Relaxed structures from a DFT study of one Ar atom in amorphous GeS2

They can include metastable forms, forms that only their symmetry keeps from distorting, and reference structures, such as a clean host or a free molecule. Many lattices were held, and may come from another functional. Learned potentials proposed many of the starting structures, and made any amorphous part.

A cell of the film with one added Ar (1 Ar, 34 Ge and 68 S atoms), relaxed in r2SCAN+rVV10:
103
Lattice="13.929 0.1517 0.3745 0.147 13.489 0.2666 0.3714 0.2651 14.7419" pbc="T T T"
S 8.289 0.506 0.306
Ge 8.751 6.32 0.519
Ge 6.314 1.293 0.717
S 11.987 2.105 0.977
S 3.095 2.783 1.047
S 1.338 10.849 0.952
S 10.109 7.777 1.534
S 4.699 5.802 1.762
Ge 2.673 6.728 1.83
S 13.161 8.393 2.177
S 8.343 4.996 2.284
S 1.016 0.716 2.644
Ge 0.912 9.447 2.624
S 1.306 5.212 2.723
Ge 12.749 1.049 2.79
S 11.809 12.604 2.797
S 5.994 1.86 2.86
S 11.889 5.005 2.876
Ge 10.028 6.199 3.112
S 2.817 8.446 3.238
Ge 13.388 6.541 3.383
S 7.241 8.876 3.376
S 4.892 11.726 4.158
S 10.694 9.808 4.253
S 8.172 12.465 4.262
S 6.025 7.559 4.382
Ge 6.199 13.529 4.367
S 3.054 2.968 4.478
S 0.42 10.603 4.483
Ge 6.859 10.707 4.588
Ge 12.232 11.369 4.592
Ge 1.325 1.593 4.672
S 11.946 1.807 4.76
S 9.634 6.722 5.246
S 13.442 2.99 5.504
S 13.315 7.191 5.513
Ge 11.318 8.148 5.576
S 5.789 1.041 6.094
S 5.367 4.75 6.078
S 2.103 13.299 6.128
Ge 3.356 3.851 6.492
S 11.674 12.425 6.502
Ge 6.214 8.091 6.58
S 7.215 10.058 6.706
S 1.879 5.491 6.849
Ge 3.785 0.524 6.931
S 4.087 8.564 7.152
S 11.289 8.63 7.747
S 9.677 3.923 7.763
S 7.436 6.827 7.985
Ge 11.636 10.798 8.01
S 3.177 2.332 8.12
Ge 6.045 5.102 8.167
Ge 3.076 6.875 8.156
S 4.488 12.124 8.222
S 8.463 0.443 8.943
S 13.762 10.84 8.985
Ge 8.566 2.639 9.221
S 12.032 0.77 9.288
S 6.42 3.189 9.252
S 12.791 4.422 9.327
S 1.473 7.902 9.355
S 4.359 5.666 9.498
Ge 10.625 4.633 9.664
S 10.199 11.008 9.657
Ge 13.789 12.857 9.688
Ge 3.18 11.762 9.978
S 10.073 6.702 10.242
S 1.622 13.424 10.307
Ge 10.329 13.117 10.4
S 1.715 4.526 10.486
Ge 2.574 9.417 10.583
S 4.569 8.601 11.014
S 9.72 3.124 11.056
Ge 13.506 4.58 11.44
Ar 7.142 5.832 11.527
S 7.496 10.041 11.686
S 4.495 12.282 11.724
S 3.765 2.2 12.146
Ge 5.354 10.281 12.243
S 12.87 2.603 12.313
Ge 10.85 6.789 12.339
Ge 2.666 4.116 12.432
S 13.069 6.559 12.378
S 1.378 9.985 12.406
S 10.521 13.157 12.543
S 4.21 5.577 13.012
S 10.641 8.911 12.958
Ge 8.234 12.906 13.421
Ge 8.521 9.403 13.589
S 10.033 5.253 13.732
S 1.079 4.324 14
S 1.391 0.553 14.089
Ge 3.455 1.469 14.217
Ge 14.011 2.514 14.233
Ge 2.629 9.663 14.25
S 6.769 3.556 14.418
S 4.846 10.013 14.392
S 7.373 7.68 14.459
S 2.149 7.541 14.611
Ge 4.84 4.529 14.885
S 8.685 11.1 14.927
S 5.239 13.562 15.026

A cell of the film with one added Ar (1 Ar, 34 Ge and 68 S atoms), relaxed in r2SCAN+rVV10:
103
Lattice="13.929 0.1517 0.3745 0.147 13.489 0.2666 0.3714 0.2651 14.7419" pbc="T T T"
Ge 8.837 6.307 0.516
Ge 6.4 1.173 0.599
S 11.796 2.068 0.898
S 1.859 10.988 1.092
S 3.188 2.752 1.198
S 10.082 7.824 1.601
S 4.904 5.801 1.71
Ge 2.93 6.831 1.675
S 13.397 8.542 1.963
S 8.475 4.952 2.278
S 1.47 5.301 2.331
S 12.102 5.087 2.555
Ge 1.144 9.488 2.559
S 11.84 12.389 2.635
Ge 12.372 0.987 2.749
S 6.329 1.688 2.767
S 0.574 0.951 2.992
Ge 10.196 6.139 3.061
Ge 13.578 6.635 3.106
S 2.968 8.393 3.249
S 7.706 9.007 3.916
S 5.091 11.44 4.049
S 10.891 9.625 4.209
S 0.574 10.609 4.409
Ge 5.976 13.455 4.359
S 11.107 1.599 4.527
S 6.073 7.901 4.459
Ge 12.359 11.261 4.484
S 1.802 3.455 4.883
S 4.251 1.307 5.017
Ge 0.359 1.8 5.033
Ge 6.986 10.783 5.094
Ar 7.893 3.125 5.337
S 9.975 6.482 5.253
S 13.61 7.137 5.274
S 7.908 12.804 5.299
Ge 11.592 8.003 5.539
S 12.284 2.874 5.614
S 4.804 4.724 6.098
S 11.718 12.297 6.363
S 1.179 13.459 6.58
Ge 6.106 8.032 6.729
Ge 3.241 0.605 6.846
Ge 2.815 3.978 6.79
S 3.938 8.417 7.162
S 7.047 9.987 7.19
S 1.546 5.655 7.453
S 11.617 8.508 7.702
S 7.37 6.486 7.754
S 4.252 12.203 7.792
S 9.628 3.994 7.904
Ge 11.932 10.708 7.926
Ge 5.843 4.9 8.071
S 2.893 2.304 8.266
Ge 3.051 6.907 8.513
S 14.01 10.872 8.83
S 8.653 0.377 8.85
S 6.324 2.88 8.914
S 12.178 0.782 9.039
Ge 14.132 13.048 9.108
Ge 8.521 2.558 9.211
S 12.632 4.386 9.444
S 10.434 10.962 9.515
S 4.468 5.63 9.661
S 1.571 7.988 9.788
Ge 3.367 11.848 9.841
Ge 10.47 4.617 9.861
Ge 10.595 13.074 10.257
S 1.722 13.346 10.28
S 9.896 6.68 10.43
S 1.735 4.474 10.566
Ge 2.785 9.6 10.695
S 4.733 8.661 11.072
S 9.445 3.106 11.16
S 5.017 12.398 11.261
Ge 13.514 4.516 11.481
S 7.795 9.984 11.493
Ge 5.687 10.403 12.054
S 3.618 2.048 12.265
S 12.907 2.527 12.329
S 13.151 6.536 12.343
Ge 10.947 6.786 12.397
S 10.696 13.083 12.416
Ge 2.626 4.016 12.528
S 1.752 10.448 12.5
S 4.246 5.427 13.044
S 10.845 8.905 13.014
Ge 8.388 12.858 13.193
Ge 8.694 9.371 13.465
S 10.272 5.232 13.844
S 1.055 4.273 14.096
S 7.533 7.586 14.223
Ge 3.047 9.916 14.238
S 5.252 10.291 14.239
Ge 13.956 2.479 14.305
S 1.323 0.561 14.436
Ge 3.422 1.431 14.382
S 6.83 3.473 14.386
S 2.564 7.78 14.438
S 8.751 0.725 14.825
S 8.735 11.091 14.779
Ge 4.928 4.447 14.937
S 5.242 13.503 15.041

A cell of the film with one added Ar (1 Ar, 34 Ge and 68 S atoms), relaxed in r2SCAN+rVV10:
103
Lattice="13.929 0.1517 0.3745 0.147 13.489 0.2666 0.3714 0.2651 14.7419" pbc="T T T"
S 8.398 0.665 0.495
Ge 8.717 6.314 0.495
Ge 6.373 1.385 0.762
S 12.031 2.119 0.928
S 1.108 10.858 0.929
S 3.102 2.831 1.006
S 10.131 7.744 1.464
S 4.664 5.862 1.742
Ge 2.627 6.768 1.826
S 13.111 8.346 2.199
S 8.326 5.007 2.272
Ge 0.807 9.472 2.637
S 0.987 0.667 2.651
Ge 12.727 1.044 2.758
S 1.322 5.235 2.778
S 11.734 12.625 2.776
S 5.908 1.891 2.892
S 11.895 4.978 2.898
Ge 10.042 6.192 3.066
S 7.073 8.807 3.118
S 2.757 8.523 3.199
Ge 13.377 6.523 3.43
S 4.785 11.719 4.033
S 8.07 12.413 4.059
S 5.918 7.493 4.203
S 10.647 9.807 4.221
Ge 6.75 10.647 4.338
Ge 6.124 13.495 4.296
S 2.969 2.917 4.498
S 0.315 10.623 4.5
Ge 12.131 11.405 4.589
Ge 1.269 1.516 4.692
S 11.89 1.788 4.718
S 9.629 6.739 5.184
S 13.391 2.917 5.529
S 13.29 7.202 5.552
Ge 11.296 8.172 5.565
S 5.778 0.939 6.067
S 5.307 4.619 6.053
S 2.083 13.234 6.158
Ge 6.258 7.981 6.387
S 7.215 9.981 6.416
Ge 3.289 3.801 6.506
S 11.537 12.439 6.507
Ge 3.776 0.481 6.936
S 1.892 5.499 6.922
S 4.204 8.53 7.137
S 7.541 6.556 7.607
S 11.188 8.668 7.737
S 9.69 3.801 7.787
Ge 11.651 10.815 8.015
S 3.157 2.285 8.134
Ge 6.057 4.997 8.105
Ge 3.169 6.878 8.17
S 4.524 12.132 8.293
S 13.859 10.887 8.798
S 8.495 0.342 9.085
S 12.081 0.798 9.295
Ge 8.577 2.548 9.271
S 6.444 3.166 9.324
S 12.76 4.495 9.321
Ar 7.685 9.168 9.342
S 1.582 7.946 9.362
S 4.501 5.727 9.518
Ge 13.829 12.864 9.61
Ge 10.589 4.583 9.686
S 10.452 11.004 9.848
Ge 3.197 11.793 10.037
S 9.833 6.591 10.27
S 1.61 13.421 10.319
S 1.727 4.62 10.465
Ge 10.442 13.135 10.513
Ge 2.638 9.45 10.634
S 9.763 3.039 11.085
S 4.639 8.7 11.161
Ge 13.512 4.64 11.424
S 4.426 12.374 11.822
S 3.785 2.269 12.1
S 7.453 10.479 12.072
S 12.935 2.64 12.284
S 12.978 6.611 12.334
Ge 10.745 6.789 12.31
Ge 2.704 4.194 12.397
S 1.341 9.993 12.396
Ge 5.283 10.408 12.45
S 10.671 13.164 12.656
S 10.585 8.93 12.91
S 4.294 5.628 12.962
Ge 8.397 12.989 13.639
S 9.963 5.239 13.705
Ge 8.561 9.509 13.77
S 1.102 4.393 13.959
S 1.462 0.596 14.069
Ge 3.522 1.525 14.174
Ge 14.076 2.554 14.206
Ge 2.507 9.685 14.289
S 6.799 3.64 14.445
S 7.371 7.717 14.386
S 2.098 7.539 14.598
S 4.698 10.094 14.562
Ge 4.849 4.59 14.866
S 5.34 13.646 14.973
S 8.914 11.153 15.151

A cell of the film with one added Ar (1 Ar, 34 Ge and 68 S atoms), relaxed in r2SCAN+rVV10:
103
Lattice="13.929 0.1517 0.3745 0.147 13.489 0.2666 0.3714 0.2651 14.7419" pbc="T T T"
S 8.395 0.653 0.499
Ge 8.721 6.306 0.484
Ge 6.371 1.38 0.77
S 12.022 2.127 0.928
S 1.103 10.856 0.925
S 3.101 2.839 1.013
S 10.142 7.735 1.446
S 4.67 5.865 1.745
Ge 2.632 6.771 1.83
S 13.114 8.344 2.2
S 8.336 5 2.264
Ge 0.808 9.473 2.636
S 0.98 0.682 2.654
Ge 12.721 1.056 2.759
S 1.33 5.24 2.789
S 11.736 12.634 2.773
S 5.907 1.891 2.899
S 11.905 4.975 2.903
Ge 10.05 6.19 3.054
S 7.107 8.828 3.118
S 2.761 8.53 3.197
Ge 13.382 6.524 3.436
S 4.815 11.718 4.054
S 8.096 12.435 4.098
S 5.936 7.519 4.189
S 10.652 9.816 4.209
Ge 6.139 13.503 4.318
Ge 6.787 10.658 4.358
S 2.966 2.915 4.503
S 0.319 10.628 4.498
Ge 12.136 11.413 4.584
Ge 1.264 1.518 4.7
S 11.883 1.796 4.721
S 9.632 6.744 5.168
S 13.384 2.915 5.546
S 13.288 7.211 5.555
Ge 11.293 8.18 5.556
S 5.779 0.95 6.086
S 5.307 4.614 6.051
S 2.086 13.235 6.158
Ge 6.277 7.978 6.379
S 7.25 9.971 6.428
Ge 3.29 3.8 6.509
S 11.539 12.444 6.503
Ge 3.773 0.483 6.944
S 1.897 5.501 6.921
S 4.22 8.528 7.12
S 7.557 6.536 7.581
S 11.167 8.671 7.727
S 9.692 3.791 7.78
Ge 11.629 10.817 8.011
S 3.154 2.288 8.141
Ge 6.062 4.996 8.1
Ge 3.18 6.883 8.159
S 4.513 12.124 8.291
S 13.833 10.876 8.811
S 8.482 0.342 9.08
S 12.066 0.79 9.302
Ge 8.576 2.547 9.269
S 6.449 3.181 9.34
S 12.766 4.485 9.314
S 1.586 7.95 9.343
Ar 7.656 9.125 9.354
S 4.512 5.74 9.513
Ge 13.814 12.856 9.615
Ge 10.595 4.574 9.677
S 10.414 11.003 9.834
Ge 3.188 11.79 10.037
S 9.831 6.58 10.259
S 1.599 13.416 10.314
S 1.733 4.63 10.469
Ge 10.423 13.129 10.513
Ge 2.63 9.448 10.632
S 9.773 3.03 11.078
S 4.633 8.7 11.158
Ge 13.516 4.638 11.418
S 4.414 12.374 11.823
S 3.772 2.268 12.109
S 7.449 10.474 12.068
S 12.942 2.638 12.281
S 12.974 6.61 12.32
Ge 10.741 6.784 12.3
Ge 2.701 4.198 12.404
S 1.331 9.98 12.394
Ge 5.277 10.41 12.444
S 10.657 13.159 12.658
S 10.58 8.924 12.899
S 4.297 5.627 12.965
Ge 8.388 12.983 13.641
S 9.963 5.23 13.694
Ge 8.56 9.505 13.766
S 1.098 4.4 13.964
S 1.454 0.602 14.086
Ge 3.515 1.528 14.187
Ge 14.072 2.56 14.21
Ge 2.502 9.683 14.286
S 7.373 7.712 14.384
S 6.8 3.634 14.451
S 2.099 7.535 14.602
S 4.693 10.091 14.556
Ge 4.852 4.591 14.87
S 5.331 13.648 14.985
S 8.916 11.149 15.147

A cell of the film (34 Ge and 68 S atoms), relaxed in r2SCAN+rVV10:
102
Lattice="13.929 0.1517 0.3745 0.147 13.489 0.2666 0.3714 0.2651 14.7419" pbc="T T T"
S 8.27 0.451 0.316
Ge 8.758 6.315 0.492
Ge 6.318 1.298 0.704
S 1.34 10.849 0.915
S 12.032 2.152 0.999
S 3.115 2.834 0.998
S 10.033 7.833 1.531
S 4.707 5.826 1.708
Ge 2.667 6.719 1.787
S 13.161 8.406 2.154
S 8.316 5.03 2.278
S 1.08 0.754 2.628
Ge 0.919 9.455 2.592
S 1.29 5.217 2.697
Ge 12.809 1.07 2.796
S 5.993 1.871 2.845
S 11.85 12.629 2.811
S 11.855 5.051 2.86
Ge 9.993 6.248 3.106
S 2.821 8.441 3.191
Ge 13.379 6.561 3.37
S 7.204 8.858 3.357
S 4.877 11.745 4.128
S 8.164 12.452 4.208
S 10.71 9.821 4.269
Ge 6.203 13.534 4.342
S 6.022 7.535 4.397
S 3.127 3.014 4.483
S 0.451 10.603 4.463
Ge 6.836 10.708 4.549
Ge 12.262 11.373 4.598
Ge 1.397 1.636 4.656
S 12.025 1.811 4.779
S 9.618 6.745 5.249
S 13.511 3.027 5.49
S 13.315 7.198 5.507
Ge 11.317 8.151 5.591
S 5.826 1.017 6.089
S 2.147 13.329 6.102
S 5.46 4.717 6.173
Ge 3.416 3.864 6.517
S 11.728 12.413 6.524
Ge 6.212 8.118 6.581
S 7.207 10.088 6.671
S 1.925 5.504 6.823
Ge 3.816 0.532 6.929
S 4.082 8.602 7.127
S 9.567 3.884 7.845
S 11.276 8.611 7.769
S 7.429 6.908 8.037
Ge 11.602 10.783 8.031
S 3.224 2.336 8.132
Ge 3.073 6.919 8.136
S 4.483 12.136 8.243
Ge 6.064 5.168 8.268
S 8.327 0.446 9.029
S 13.676 10.826 9.105
S 11.942 0.762 9.323
S 12.707 4.455 9.316
S 1.453 7.942 9.312
Ge 8.484 2.63 9.351
S 4.338 5.753 9.528
S 6.418 3.402 9.579
S 10.068 11.011 9.582
Ge 10.546 4.592 9.732
Ge 13.708 12.863 9.746
Ge 3.137 11.805 9.978
S 1.571 13.471 10.278
S 1.704 4.548 10.436
S 9.826 6.598 10.362
Ge 10.235 13.089 10.408
Ge 2.54 9.454 10.559
S 4.546 8.658 10.969
S 9.751 3.029 11.129
Ge 13.497 4.609 11.404
S 7.47 10.084 11.63
S 4.436 12.318 11.741
S 3.745 2.211 12.106
Ge 5.33 10.321 12.217
S 12.866 2.648 12.32
S 13.06 6.628 12.251
Ge 2.69 4.155 12.376
Ge 10.84 6.784 12.35
S 1.351 9.986 12.394
S 10.468 13.057 12.548
S 4.31 5.573 12.911
S 10.641 8.924 12.914
Ge 8.182 12.866 13.431
Ge 8.509 9.382 13.505
S 10.206 5.242 13.829
S 1.102 4.389 13.945
S 1.391 0.594 14.083
Ge 3.456 1.502 14.188
Ge 14.033 2.568 14.227
S 7.42 7.542 14.197
Ge 2.631 9.657 14.218
S 6.806 3.552 14.39
S 4.849 10.003 14.364
S 2.153 7.528 14.562
Ge 4.882 4.553 14.825
S 8.593 11.026 14.917
S 5.223 13.587 15.015

A cell of the film with one added Ar (1 Ar, 34 Ge and 68 S atoms), relaxed in r2SCAN+rVV10:
103
Lattice="14.9965 0.2922 0.1177 0.3114 13.8391 -0.1146 0.1406 -0.1104 13.7035" pbc="T T T"
S 11.964 0.349 0.233
S 3.344 3.675 0.43
Ge 11.654 5.245 0.365
S 12.544 10.415 0.462
Ge 1.755 1.673 0.564
S 1.539 10.012 0.633
S 6.218 5.586 0.785
S 8.562 1.934 0.926
S 9.642 5.52 1.226
S 3.222 13.877 1.187
Ge 12.362 12.389 1.409
Ge 14.954 4.864 1.46
Ge 10.391 0.917 1.711
S 0.073 2.384 1.801
Ge 4.842 4.352 2.023
S 4.992 8.915 2.078
Ge 9.314 3.58 2.24
S 12.976 5.515 2.162
Ge 6.022 7.002 2.538
S 14.308 12.629 2.498
S 1.464 5.665 2.574
S 10.48 12.74 2.553
S 6.094 12.272 2.732
S 5.185 2.281 2.761
S 14.212 8.848 2.862
S 8.401 9.308 2.874
S 11.076 2.532 3.094
Ge 6.375 10.157 3.313
S 4.608 5.735 3.74
S 7.91 7.48 3.674
S 7.998 4.333 3.857
Ge 0.314 7.032 3.932
Ge 14.236 10.864 3.857
Ge 6.691 2.627 4.375
S 7.865 0.755 4.568
Ge 6.589 13.058 4.773
S 12.301 11.071 4.912
S 1.001 11.097 4.952
S 12.095 7.247 5.184
S 2.003 7.645 5.253
S 13.857 6.297 5.455
S 6.059 10.039 5.536
S 4.691 13.68 5.772
S 7.548 11.405 5.925
Ge 12.344 9.257 6.202
S 1.321 1.332 6.255
S 5.872 3.34 6.323
Ge 1.043 9.346 6.313
S 9.446 3.059 6.591
S 12.859 2.57 6.696
S 10.352 9.79 7.073
S 2.735 4.518 7.236
Ge 7.515 2.616 7.645
S 9.335 6.306 7.642
S 14.136 9.219 7.571
S 2.589 10.17 7.664
Ge 14.556 1.557 7.772
Ge 11.034 2.273 7.931
Ge 5.111 0.038 8.001
Ge 2.245 2.451 7.958
S 14.411 13.247 8.045
S 7.297 0.47 8.179
S 10.485 0.203 8.452
Ge 9.789 8.283 8.589
Ar 13.729 5.639 8.745
S 4.643 7.222 8.843
S 5.343 11.968 9.039
S 3.941 1.563 9.121
Ge 3.054 5.668 9.114
Ge 2.945 8.632 9.238
S 0.481 2.402 9.323
S 7.335 3.778 9.542
Ge 9.178 5.02 9.454
S 1.356 7.082 9.468
S 7.858 8.891 9.477
Ge 12.652 13.462 9.455
S 11.087 3.78 9.662
S 11.534 8.071 9.926
S 12.399 11.443 10.227
Ge 14.807 11.218 10.283
S 12.912 1.358 10.794
S 3.336 4.191 10.771
S 8.68 12.3 10.758
S 3.097 10.003 10.983
Ge 6.431 12.464 10.997
Ge 8.235 10.175 11.277
S 8.963 5.865 11.506
Ge 10.87 2.203 11.646
Ge 10.475 7.493 11.769
S 14.872 8.933 11.921
S 1.837 1.315 12.143
S 6.212 10.504 12.112
S 5.399 0.374 12.169
S 15.052 12.537 12.286
Ge 2.041 8.747 12.48
Ge 3.531 13.214 12.506
Ge 2.578 5.11 12.667
S 0.386 4.9 12.843
S 9.507 9.205 12.814
S 3.501 7.101 12.941
S 12.449 3.378 12.977
S 12.207 7.071 13.062
Ge 14.752 10.69 13.389

A cell of the film with one added Ar (1 Ar, 34 Ge and 68 S atoms), relaxed in r2SCAN+rVV10:
103
Lattice="14.9965 0.2922 0.1177 0.3114 13.8391 -0.1146 0.1406 -0.1104 13.7035" pbc="T T T"
S 12.016 0.349 0.251
Ge 11.641 5.278 0.341
S 3.273 3.69 0.484
S 12.555 10.424 0.54
Ge 1.668 1.641 0.583
S 1.535 10.028 0.636
S 8.627 1.885 0.947
S 6.122 5.745 0.861
S 9.595 5.518 1.135
S 3.104 13.845 1.243
Ge 14.911 4.871 1.478
Ge 12.433 12.416 1.459
Ge 10.477 0.942 1.748
S 14.987 2.679 1.925
Ge 4.816 4.37 2.026
Ge 9.339 3.592 2.201
S 12.937 5.568 2.155
S 4.772 8.919 2.324
S 14.42 12.641 2.476
S 5.258 2.28 2.647
S 1.433 5.625 2.619
Ge 5.882 7.031 2.686
S 10.591 12.797 2.652
S 8.246 9.315 2.85
S 5.992 12.279 2.782
S 14.262 8.851 2.896
S 11.137 2.615 3.071
Ge 6.256 10.178 3.406
S 7.817 7.509 3.734
S 8.017 4.337 3.815
S 4.553 5.634 3.833
Ge 14.339 10.889 3.848
Ge 0.319 7.012 3.981
Ge 6.715 2.621 4.303
S 7.867 0.74 4.532
Ge 6.568 13.083 4.793
S 1.11 11.088 4.942
S 12.41 11.154 4.901
S 12.104 7.322 5.17
S 2.019 7.604 5.293
S 13.826 6.321 5.508
S 6.048 10.086 5.637
S 4.68 13.722 5.793
S 7.556 11.451 5.946
Ge 12.399 9.332 6.166
S 1.353 1.295 6.309
S 5.893 3.326 6.251
Ge 1.085 9.342 6.31
S 9.498 3.015 6.498
S 12.891 2.482 6.62
S 10.425 9.874 7.051
S 2.821 4.501 7.254
S 9.423 6.332 7.498
Ge 7.558 2.612 7.551
S 14.166 9.257 7.555
S 2.611 10.149 7.681
Ge 14.569 1.562 7.795
Ge 11.071 2.262 7.873
Ge 5.098 0.064 8.021
Ge 2.247 2.467 7.987
S 14.442 13.254 8.119
S 7.289 0.498 8.191
S 10.487 0.219 8.463
Ge 9.904 8.282 8.483
S 4.615 7.212 8.921
S 5.31 11.948 8.982
Ge 3.037 5.646 9.148
S 3.904 1.542 9.181
S 0.433 2.533 9.293
Ge 9.285 5.058 9.318
Ge 2.892 8.6 9.255
S 7.425 3.852 9.39
S 1.301 7.029 9.445
S 7.958 8.852 9.362
S 11.209 3.84 9.541
Ge 12.642 13.465 9.483
S 11.659 7.96 9.804
S 12.362 11.436 10.225
Ge 14.766 11.175 10.286
S 12.901 1.358 10.824
S 3.303 4.179 10.812
S 8.592 12.287 10.754
S 3.03 9.998 10.981
Ge 6.337 12.322 10.987
Ge 8.262 10.125 11.174
S 9.04 5.874 11.384
Ge 10.87 2.312 11.578
Ge 10.559 7.489 11.66
S 14.848 8.91 11.952
S 6.197 10.281 11.959
S 1.784 1.28 12.166
S 5.288 0.143 12.273
S 15.008 12.514 12.273
Ar 6.615 3.206 12.506
Ge 2.018 8.738 12.5
Ge 3.378 13.102 12.573
Ge 2.549 5.114 12.701
S 9.632 9.24 12.671
S 0.357 4.92 12.866
S 12.443 3.399 12.973
S 3.483 7.103 12.958
S 12.232 7.089 13.032
Ge 14.737 10.681 13.404

A cell of the film with one added Ar (1 Ar, 34 Ge and 68 S atoms), relaxed in r2SCAN+rVV10:
103
Lattice="14.9965 0.2922 0.1177 0.3114 13.8391 -0.1146 0.1406 -0.1104 13.7035" pbc="T T T"
S 12.054 0.419 0.346
Ar 8.469 12.421 0.34
S 3.33 3.663 0.418
Ge 11.654 5.315 0.35
Ge 1.721 1.668 0.525
S 12.548 10.505 0.623
S 1.544 10.037 0.681
S 6.198 5.601 0.772
S 8.688 1.974 1.022
S 3.186 13.872 1.148
S 9.641 5.61 1.211
Ge 14.951 4.873 1.456
Ge 12.498 12.5 1.567
Ge 10.548 1.049 1.861
S 15.04 2.678 1.889
Ge 4.832 4.348 2.002
S 12.993 5.603 2.135
S 4.887 8.897 2.095
Ge 9.369 3.689 2.276
Ge 5.975 7.009 2.528
S 14.507 12.631 2.542
S 1.478 5.621 2.597
S 5.214 2.282 2.719
S 8.295 9.367 2.813
S 5.883 12.271 2.766
S 14.272 8.823 2.914
S 10.761 12.959 2.881
S 11.18 2.749 3.157
Ge 6.259 10.165 3.316
S 7.87 7.531 3.632
S 4.6 5.708 3.738
S 7.998 4.37 3.878
Ge 14.351 10.854 3.881
Ge 0.357 6.988 3.979
Ge 6.698 2.637 4.349
S 7.809 0.724 4.535
Ge 6.493 13.069 4.767
S 12.405 11.08 4.917
S 1.1 11.057 5
S 12.135 7.216 5.188
S 2.042 7.595 5.305
S 13.889 6.264 5.511
S 5.993 10.027 5.543
S 4.611 13.731 5.759
S 7.469 11.413 5.905
Ge 12.389 9.241 6.167
S 1.298 1.319 6.281
S 5.877 3.346 6.303
Ge 1.068 9.3 6.349
S 9.444 2.982 6.549
S 12.835 2.486 6.63
S 10.378 9.757 6.999
S 2.771 4.523 7.233
S 9.327 6.227 7.533
Ge 7.513 2.585 7.616
S 14.144 9.198 7.578
S 2.564 10.139 7.731
Ge 14.527 1.57 7.785
Ge 11.036 2.251 7.908
Ge 5.032 0.059 7.984
Ge 2.201 2.484 7.96
S 7.23 0.448 8.145
S 14.42 13.262 8.122
S 10.469 0.209 8.509
Ge 9.844 8.195 8.464
S 4.589 7.219 8.902
S 5.222 11.954 8.955
S 3.866 1.558 9.143
Ge 3.018 5.649 9.133
S 0.396 2.549 9.275
Ge 2.872 8.595 9.298
S 7.9 8.764 9.347
Ge 9.235 4.997 9.39
S 7.423 3.715 9.536
S 1.286 7.021 9.501
Ge 12.64 13.463 9.51
S 11.187 3.819 9.582
S 11.612 7.897 9.772
Ge 14.774 11.188 10.342
S 12.371 11.435 10.263
S 8.596 12.233 10.504
S 3.338 4.182 10.785
S 12.904 1.347 10.861
Ge 6.367 12.369 10.883
S 3.029 9.991 11.022
Ge 8.238 10.116 11.091
S 9.017 5.85 11.441
Ge 10.868 2.284 11.616
Ge 10.53 7.481 11.651
S 6.204 10.367 11.928
S 14.833 8.937 12.012
S 5.387 0.257 12.131
S 1.816 1.313 12.104
S 15.029 12.535 12.323
Ge 2.011 8.744 12.546
Ge 3.48 13.185 12.471
S 9.618 9.266 12.608
Ge 2.573 5.11 12.67
S 0.383 4.916 12.842
S 12.431 3.423 12.99
S 3.485 7.101 12.973
S 12.214 7.126 13.026
Ge 14.737 10.711 13.466

A cell of the film with one added Ar (1 Ar, 34 Ge and 68 S atoms), relaxed in r2SCAN+rVV10:
103
Lattice="14.9965 0.2922 0.1177 0.3114 13.8391 -0.1146 0.1406 -0.1104 13.7035" pbc="T T T"
S 11.927 0.326 0.246
S 3.305 3.665 0.445
Ge 11.66 5.243 0.383
Ge 1.714 1.638 0.557
S 12.504 10.402 0.552
S 6.205 5.583 0.702
S 1.5 9.995 0.712
S 8.543 1.938 0.921
S 9.627 5.514 1.187
S 3.202 13.862 1.186
Ge 14.927 4.832 1.52
Ge 12.338 12.395 1.46
Ge 10.365 0.921 1.721
S 15.038 2.635 1.932
Ge 4.837 4.38 1.981
S 4.979 8.965 1.966
Ge 9.298 3.591 2.226
S 12.947 5.492 2.211
Ge 6.02 7.051 2.418
S 14.313 12.627 2.506
S 10.466 12.765 2.61
S 1.43 5.604 2.666
S 8.39 9.399 2.691
S 6.081 12.348 2.655
S 5.169 2.32 2.759
S 14.202 8.82 2.925
S 11.059 2.548 3.086
Ge 6.367 10.22 3.189
S 7.946 7.557 3.481
S 4.605 5.809 3.65
S 7.989 4.372 3.84
Ge 14.256 10.864 3.873
Ge 0.293 7.001 4.008
Ge 6.695 2.653 4.355
S 7.877 0.784 4.528
Ge 6.593 13.093 4.711
S 12.319 11.11 4.916
S 1.026 11.093 4.962
S 12.082 7.287 5.212
S 1.994 7.633 5.3
S 6.066 10.073 5.41
S 13.818 6.313 5.557
S 4.7 13.7 5.73
S 7.562 11.421 5.823
Ge 12.345 9.304 6.207
S 1.359 1.356 6.255
S 5.882 3.291 6.324
Ge 1.037 9.351 6.336
Ar 6.337 6.737 6.422
S 12.89 2.512 6.619
S 9.492 3.038 6.552
S 10.381 9.831 7.122
S 2.846 4.562 7.267
Ge 7.567 2.599 7.617
S 9.555 6.271 7.604
S 14.123 9.265 7.585
S 2.575 10.144 7.709
Ge 14.588 1.58 7.761
Ge 11.089 2.267 7.891
Ge 2.264 2.504 7.947
Ge 5.109 0.052 7.967
S 14.476 13.272 8.09
S 7.303 0.461 8.166
S 10.521 0.22 8.479
Ge 9.903 8.249 8.581
S 5.323 11.954 8.96
S 3.912 1.538 9.122
S 4.551 7.259 9.137
Ge 2.987 5.675 9.191
S 0.455 2.55 9.261
Ge 2.803 8.625 9.324
Ge 9.316 5.006 9.416
S 7.929 8.775 9.428
S 7.46 3.78 9.508
S 1.224 7.035 9.456
Ge 12.694 13.473 9.478
S 11.244 3.794 9.603
S 11.651 8.022 9.929
S 12.386 11.455 10.239
Ge 14.78 11.175 10.36
S 8.639 12.242 10.706
S 12.971 1.343 10.839
S 3.252 4.167 10.811
Ge 6.387 12.382 10.937
S 2.965 10.028 11.041
Ge 8.227 10.108 11.203
S 9.072 5.825 11.476
Ge 10.926 2.246 11.606
Ge 10.543 7.485 11.759
S 14.819 8.92 11.998
S 6.169 10.379 11.976
S 1.804 1.282 12.138
S 5.374 0.27 12.163
S 15.005 12.512 12.354
Ge 3.487 13.168 12.513
Ge 1.987 8.738 12.559
Ge 2.534 5.102 12.71
S 9.529 9.201 12.754
S 0.346 4.913 12.912
S 12.478 3.39 12.986
S 3.46 7.095 12.976
S 12.216 7.096 13.136
Ge 14.709 10.677 13.474
